Relaxed point defects in Mg2PN3 (Cmc21)

Each is one defect in a periodic cell, named by the atoms that it adds and removes. Nearby atoms may have rearranged, and its site needn't be the most stable one. Unless it was free, the lattice is the bulk crystal's, which may come from another functional.

One Mg vacancy (Mg31N48P16, net moment 1.1 μB), relaxed in r2SCAN:
95
Lattice="0 -5.6532 -9.416 0 0 -18.832 9.7231 5.6532 0" pbc="T T T"
Mg 3.219 -3.762 -25.884
N 6.207 -1.713 -25.664
N 1.341 -4.502 -25.578
Mg 8.13 0.959 -23.568
Mg 1.57 -4.707 -23.515
Mg 3.237 -1.871 -23.501
Mg 6.432 -1.879 -23.538
N 4.849 -0.602 -22.956
N 9.694 2.211 -22.949
P 4.857 -0.918 -21.297
P 9.697 1.92 -21.291
Mg 3.26 -3.751 -21.173
Mg 6.453 1.904 -21.219
N 6.226 -1.709 -20.961
Mg 1.57 -0.864 -20.973
N 8.34 1.1 -20.951
N 1.347 -4.518 -20.94
N 3.498 -1.703 -20.948
N 4.863 0.628 -20.594
N 9.649 3.437 -20.609
P 4.937 0.886 -18.948
P 9.705 3.715 -18.945
Mg 1.586 -4.679 -18.819
Mg 3.277 -1.877 -18.828
Mg 8.159 0.932 -18.841
N 1.374 -1.214 -18.686
N 6.257 1.718 -18.578
N 8.351 4.526 -18.579
N 3.694 1.836 -18.531
N 4.869 -0.612 -18.254
N 9.689 2.184 -18.233
Mg 1.56 -0.828 -16.665
P 4.843 -0.9 -16.572
P 9.718 1.932 -16.56
Mg 3.256 -3.743 -16.452
Mg 8.124 -0.928 -16.468
Mg 8.123 4.723 -16.469
Mg 6.443 1.894 -16.436
N 3.458 -1.674 -16.274
N 1.355 -4.519 -16.208
N 6.202 -1.711 -16.248
N 8.35 1.133 -16.214
N 0.019 -2.165 -15.912
N 4.846 0.633 -15.888
Mg 3.227 -1.855 -14.151
P 4.842 0.925 -14.215
P 9.711 3.778 -14.244
Mg 6.425 -1.879 -14.131
Mg 8.12 0.941 -14.107
Mg 1.574 -4.703 -14.026
N 3.484 1.725 -13.87
N 6.213 1.718 -13.882
N 8.334 4.572 -13.924
N 1.337 -1.098 -13.836
N 9.647 2.256 -13.559
N 4.837 -0.618 -13.537
P 0.001 -3.717 -11.891
P 4.837 -0.909 -11.867
Mg 3.258 -3.741 -11.757
Mg 8.113 -0.932 -11.777
Mg 8.132 4.715 -11.788
N 1.386 -4.496 -11.744
Mg 1.56 -0.927 -11.743
Mg 6.454 1.882 -11.748
N 3.47 -1.694 -11.515
N 6.203 -1.712 -11.527
N 8.372 1.111 -11.541
N 4.849 0.628 -11.186
N 9.702 3.458 -11.172
P 4.865 0.919 -9.517
P 9.705 3.746 -9.498
Mg 6.44 -1.862 -9.408
Mg 3.216 -1.836 -9.412
Mg 8.231 0.928 -9.417
Mg 6.46 3.748 -9.419
N 1.333 -1.071 -9.168
N 3.508 1.727 -9.169
N 6.251 1.697 -9.202
N 8.335 4.565 -9.179
N 4.843 -0.616 -8.83
N 9.668 2.266 -8.794
P 0.004 -3.717 -7.177
P 4.842 -0.909 -7.164
Mg 6.455 1.885 -7.085
Mg 1.562 -0.915 -7.032
N 3.473 -1.7 -6.817
N 8.358 1.12 -6.838
N 4.858 0.63 -6.483
N 9.701 3.471 -6.457
P 4.858 0.935 -4.819
P 9.709 3.754 -4.793
N 6.229 1.723 -4.481
N 3.507 1.753 -4.49
N 8.329 4.544 -4.467
N 1.343 -1.111 -4.433
